Relaxed structures from a DFT study of the Σ17 (223)[1-10] symmetric tilt grain boundary in fcc Cu

They can include metastable forms and reference structures, such as a clean host or a free molecule. Learned potentials proposed many of the starting structures, and made any amorphous part.

One form of the boundary (Cu58), relaxed in r2SCAN:
{"group": "Pmn2_1", "cell": {"a": 2.528, "b": 10.425, "c": 25.309}, "sites": [["Cu", "2a", 0, 0.0017, 0.9062], ["Cu", "2a", 0, 0.0111, 0.4906], ["Cu", "2a", 0, 0.0415, 0.3231], ["Cu", "2a", 0, 0.0617, 0.6602], ["Cu", "2a", 0, 0.1437, 0.153], ["Cu", "2a", 0, 0.1653, 0.8221], ["Cu", "2a", 0, 0.194, 0.9847], ["Cu", "2a", 0, 0.2013, 0.4125], ["Cu", "2a", 0, 0.2402, 0.5915], ["Cu", "2a", 0, 0.3168, 0.2248], ["Cu", "2a", 0, 0.3745, 0.0474], ["Cu", "2a", 0, 0.3845, 0.8647], ["Cu", "2a", 0, 0.4123, 0.3662], ["Cu", "2a", 0, 0.4218, 0.5286], ["Cu", "2a", 0, 0.4685, 0.698], ["Cu", "2a", 0, 0.537, 0.7869], ["Cu", "2a", 0, 0.5526, 0.1129], ["Cu", "2a", 0, 0.6014, 0.9463], ["Cu", "2a", 0, 0.6023, 0.4577], ["Cu", "2a", 0, 0.6521, 0.6356], ["Cu", "2a", 0, 0.6653, 0.2721], ["Cu", "2a", 0, 0.7322, 0.177], ["Cu", "2a", 0, 0.7577, 0.8188], ["Cu", "2a", 0, 0.7867, 0.0046], ["Cu", "2a", 0, 0.7972, 0.4028], ["Cu", "2a", 0, 0.8306, 0.5682], ["Cu", "2a", 0, 0.893, 0.738], ["Cu", "2a", 0, 0.8997, 0.2433], ["Cu", "2a", 0, 0.9647, 0.0756]]}

One form of the boundary (Cu58), relaxed in r2SCAN:
{"group": "Pmn2_1", "cell": {"a": 2.528, "b": 10.425, "c": 25.31}, "sites": [["Cu", "2a", 0, 0.0357, 0.9766], ["Cu", "2a", 0, 0.1007, 0.8089], ["Cu", "2a", 0, 0.1067, 0.3142], ["Cu", "2a", 0, 0.1691, 0.484], ["Cu", "2a", 0, 0.2029, 0.6494], ["Cu", "2a", 0, 0.2136, 0.0476], ["Cu", "2a", 0, 0.2419, 0.2333], ["Cu", "2a", 0, 0.2681, 0.8752], ["Cu", "2a", 0, 0.3351, 0.7801], ["Cu", "2a", 0, 0.3476, 0.4166], ["Cu", "2a", 0, 0.3975, 0.5944], ["Cu", "2a", 0, 0.3988, 0.1059], ["Cu", "2a", 0, 0.4478, 0.9393], ["Cu", "2a", 0, 0.4627, 0.2653], ["Cu", "2a", 0, 0.5311, 0.3541], ["Cu", "2a", 0, 0.5779, 0.5236], ["Cu", "2a", 0, 0.588, 0.686], ["Cu", "2a", 0, 0.6152, 0.1875], ["Cu", "2a", 0, 0.6259, 0.0048], ["Cu", "2a", 0, 0.6835, 0.8274], ["Cu", "2a", 0, 0.7595, 0.4607], ["Cu", "2a", 0, 0.7988, 0.6395], ["Cu", "2a", 0, 0.8063, 0.0675], ["Cu", "2a", 0, 0.8344, 0.2301], ["Cu", "2a", 0, 0.8567, 0.8992], ["Cu", "2a", 0, 0.938, 0.392], ["Cu", "2a", 0, 0.9588, 0.7291], ["Cu", "2a", 0, 0.9886, 0.5616], ["Cu", "2a", 0, 0.9982, 0.146]]}

One form of the boundary (Cu58), relaxed in r2SCAN:
{"group": "Pmn2_1", "cell": {"a": 2.528, "b": 10.425, "c": 25.311}, "sites": [["Cu", "2a", 0, 0.0018, 0.9048], ["Cu", "2a", 0, 0.0114, 0.4893], ["Cu", "2a", 0, 0.0411, 0.3218], ["Cu", "2a", 0, 0.0621, 0.6589], ["Cu", "2a", 0, 0.1433, 0.1517], ["Cu", "2a", 0, 0.1657, 0.8207], ["Cu", "2a", 0, 0.1937, 0.9834], ["Cu", "2a", 0, 0.2012, 0.4113], ["Cu", "2a", 0, 0.2405, 0.5902], ["Cu", "2a", 0, 0.3165, 0.2235], ["Cu", "2a", 0, 0.3741, 0.0461], ["Cu", "2a", 0, 0.3849, 0.8634], ["Cu", "2a", 0, 0.412, 0.3648], ["Cu", "2a", 0, 0.4221, 0.5272], ["Cu", "2a", 0, 0.4689, 0.6967], ["Cu", "2a", 0, 0.5374, 0.7856], ["Cu", "2a", 0, 0.5522, 0.1115], ["Cu", "2a", 0, 0.6012, 0.945], ["Cu", "2a", 0, 0.6025, 0.4565], ["Cu", "2a", 0, 0.6525, 0.6343], ["Cu", "2a", 0, 0.6649, 0.2708], ["Cu", "2a", 0, 0.7318, 0.1757], ["Cu", "2a", 0, 0.7581, 0.8175], ["Cu", "2a", 0, 0.7864, 0.0033], ["Cu", "2a", 0, 0.7971, 0.4014], ["Cu", "2a", 0, 0.8309, 0.5669], ["Cu", "2a", 0, 0.8933, 0.7366], ["Cu", "2a", 0, 0.8993, 0.2419], ["Cu", "2a", 0, 0.9643, 0.0743]]}

One form of the boundary (Cu56), relaxed in r2SCAN:
{"group": "Pmc2_1", "cell": {"a": 2.528, "b": 10.425, "c": 24.494}, "sites": [["Cu", "2a", 0, 0.0068, 0.7166], ["Cu", "2a", 0, 0.0623, 0.0478], ["Cu", "2a", 0, 0.1058, 0.8793], ["Cu", "2a", 0, 0.1173, 0.4716], ["Cu", "2a", 0, 0.1346, 0.2983], ["Cu", "2a", 0, 0.1739, 0.6476], ["Cu", "2a", 0, 0.24, 0.1212], ["Cu", "2a", 0, 0.2426, 0.7457], ["Cu", "2a", 0, 0.2953, 0.939], ["Cu", "2a", 0, 0.3, 0.3938], ["Cu", "2a", 0, 0.3502, 0.579], ["Cu", "2a", 0, 0.4114, 0.1963], ["Cu", "2a", 0, 0.4713, 0.0142], ["Cu", "2a", 0, 0.4937, 0.8438], ["Cu", "2b", 0.5, 0.0334, 0.1327], ["Cu", "2b", 0.5, 0.0727, 0.7967], ["Cu", "2b", 0.5, 0.0895, 0.9631], ["Cu", "2b", 0.5, 0.0964, 0.3842], ["Cu", "2b", 0.5, 0.1445, 0.5598], ["Cu", "2b", 0.5, 0.2025, 0.2104], ["Cu", "2b", 0.5, 0.2684, 0.0311], ["Cu", "2b", 0.5, 0.2909, 0.8423], ["Cu", "2b", 0.5, 0.32, 0.4887], ["Cu", "2b", 0.5, 0.3352, 0.2955], ["Cu", "2b", 0.5, 0.3746, 0.6686], ["Cu", "2b", 0.5, 0.4437, 0.104], ["Cu", "2b", 0.5, 0.4445, 0.7612], ["Cu", "2b", 0.5, 0.4983, 0.9276]]}

One form of the boundary (Cu56), relaxed in r2SCAN:
{"group": "Pmc2_1", "cell": {"a": 2.528, "b": 10.425, "c": 24.492}, "sites": [["Cu", "2a", 0, 0.0067, 0.414], ["Cu", "2a", 0, 0.0281, 0.5844], ["Cu", "2a", 0, 0.088, 0.7664], ["Cu", "2a", 0, 0.1504, 0.1491], ["Cu", "2a", 0, 0.2001, 0.9638], ["Cu", "2a", 0, 0.2043, 0.5091], ["Cu", "2a", 0, 0.258, 0.3158], ["Cu", "2a", 0, 0.2595, 0.6913], ["Cu", "2a", 0, 0.3266, 0.2178], ["Cu", "2a", 0, 0.3647, 0.8685], ["Cu", "2a", 0, 0.3832, 0.0417], ["Cu", "2a", 0, 0.3942, 0.4495], ["Cu", "2a", 0, 0.4372, 0.6179], ["Cu", "2a", 0, 0.4938, 0.2868], ["Cu", "2b", 0.5, 0.0012, 0.4978], ["Cu", "2b", 0.5, 0.0557, 0.6742], ["Cu", "2b", 0.5, 0.0561, 0.3313], ["Cu", "2b", 0.5, 0.126, 0.2387], ["Cu", "2b", 0.5, 0.1641, 0.8655], ["Cu", "2b", 0.5, 0.1806, 0.0588], ["Cu", "2b", 0.5, 0.2095, 0.4123], ["Cu", "2b", 0.5, 0.231, 0.6012], ["Cu", "2b", 0.5, 0.297, 0.7805], ["Cu", "2b", 0.5, 0.3561, 0.1299], ["Cu", "2b", 0.5, 0.4037, 0.9544], ["Cu", "2b", 0.5, 0.4099, 0.5333], ["Cu", "2b", 0.5, 0.4279, 0.367], ["Cu", "2b", 0.5, 0.4661, 0.7029]]}

The cleaved cell (Cu58), relaxed in r2SCAN:
58
Lattice="2.5284 0 0 0 10.4247 0 0 0 38.3095" pbc="T T F"
Cu 1.899 3.692 6.884
Cu 0.635 5.787 7.259
Cu 1.899 7.894 7.695
Cu 0.635 10.015 8.085
Cu 1.899 1.727 8.42
Cu 0.635 3.874 8.952
Cu 1.899 6.05 9.411
Cu 0.635 8.199 9.842
Cu 1.899 10.349 10.223
Cu 0.635 2.057 10.63
Cu 1.899 4.214 11.094
Cu 0.635 6.371 11.575
Cu 1.899 8.512 12.006
Cu 0.635 0.221 12.383
Cu 1.899 2.368 12.791
Cu 0.635 4.524 13.251
Cu 1.899 6.68 13.759
Cu 0.635 8.808 14.199
Cu 1.899 0.516 14.53
Cu 0.635 2.673 14.939
Cu 1.899 4.835 15.408
Cu 0.635 6.978 15.976
Cu 1.899 9.102 16.398
Cu 0.635 0.819 16.654
Cu 1.899 2.985 17.075
Cu 0.635 5.084 17.579
Cu 1.899 7.312 18.237
Cu 0.635 9.488 18.583
Cu 1.899 1.234 18.733
Cu 1.899 3.701 19.462
Cu 0.635 5.811 19.838
Cu 0.635 1.924 20.7
Cu 0.635 8.105 20.666
Cu 1.899 10.194 20.75
Cu 0.635 4.207 21.803
Cu 1.899 6.329 21.858
Cu 1.899 2.28 22.721
Cu 0.635 0.178 22.866
Cu 1.899 8.48 23.094
Cu 0.635 6.386 23.906
Cu 1.899 4.262 24.158
Cu 0.635 2.104 24.778
Cu 1.899 10.376 25.016
Cu 0.635 8.271 25.435
Cu 1.899 6.107 26.006
Cu 0.635 3.979 26.391
Cu 1.899 1.813 26.869
Cu 0.635 10.093 27.199
Cu 1.899 7.954 27.653
Cu 0.635 5.816 28.156
Cu 1.899 3.663 28.556
Cu 0.635 1.5 28.989
Cu 1.899 9.757 29.353
Cu 0.635 7.619 29.89
Cu 1.899 5.486 30.294
Cu 0.635 3.356 30.696
Cu 1.899 1.245 31.125
Cu 0.635 9.571 31.426

The cleaved cell (Cu58), relaxed in r2SCAN:
58
Lattice="2.5284 0 0 0 10.4247 0 0 0 38.3095" pbc="T T F"
Cu 1.986 5.987 6.891
Cu 0.722 8.076 7.271
Cu 1.986 10.179 7.65
Cu 0.722 1.878 8.017
Cu 1.986 4.019 8.392
Cu 0.722 6.169 8.968
Cu 1.986 8.333 9.425
Cu 0.722 0.049 9.778
Cu 1.986 2.207 10.146
Cu 0.722 4.346 10.605
Cu 1.986 6.503 11.136
Cu 0.722 8.639 11.594
Cu 1.986 0.351 11.904
Cu 0.722 2.503 12.294
Cu 1.986 4.658 12.772
Cu 0.722 6.803 13.35
Cu 1.986 8.93 13.779
Cu 0.722 0.648 14.022
Cu 1.986 2.809 14.436
Cu 0.722 4.908 14.945
Cu 1.986 7.136 15.606
Cu 0.722 9.313 15.959
Cu 1.986 1.058 16.1
Cu 1.986 3.529 16.828
Cu 0.722 5.64 17.204
Cu 0.722 7.934 18.043
Cu 0.722 1.755 18.063
Cu 1.986 10.025 18.121
Cu 0.722 4.025 19.173
Cu 1.986 6.146 19.222
Cu 1.986 2.092 20.089
Cu 0.722 10.413 20.238
Cu 1.986 8.295 20.462
Cu 0.722 6.202 21.268
Cu 1.986 4.076 21.524
Cu 0.722 1.916 22.15
Cu 1.986 10.193 22.39
Cu 0.722 8.087 22.797
Cu 1.986 5.92 23.364
Cu 0.722 3.789 23.763
Cu 1.986 1.629 24.251
Cu 0.722 9.915 24.571
Cu 1.986 7.78 25.008
Cu 0.722 5.627 25.513
Cu 1.986 3.486 25.948
Cu 0.722 1.337 26.386
Cu 1.986 9.618 26.744
Cu 0.722 7.472 27.192
Cu 1.986 5.316 27.679
Cu 0.722 3.184 28.122
Cu 1.986 1.027 28.523
Cu 0.722 9.306 28.904
Cu 1.986 7.135 29.346
Cu 0.722 4.988 29.892
Cu 1.986 2.852 30.264
Cu 0.722 0.729 30.657
Cu 1.986 9.044 31.052
Cu 0.722 6.95 31.418
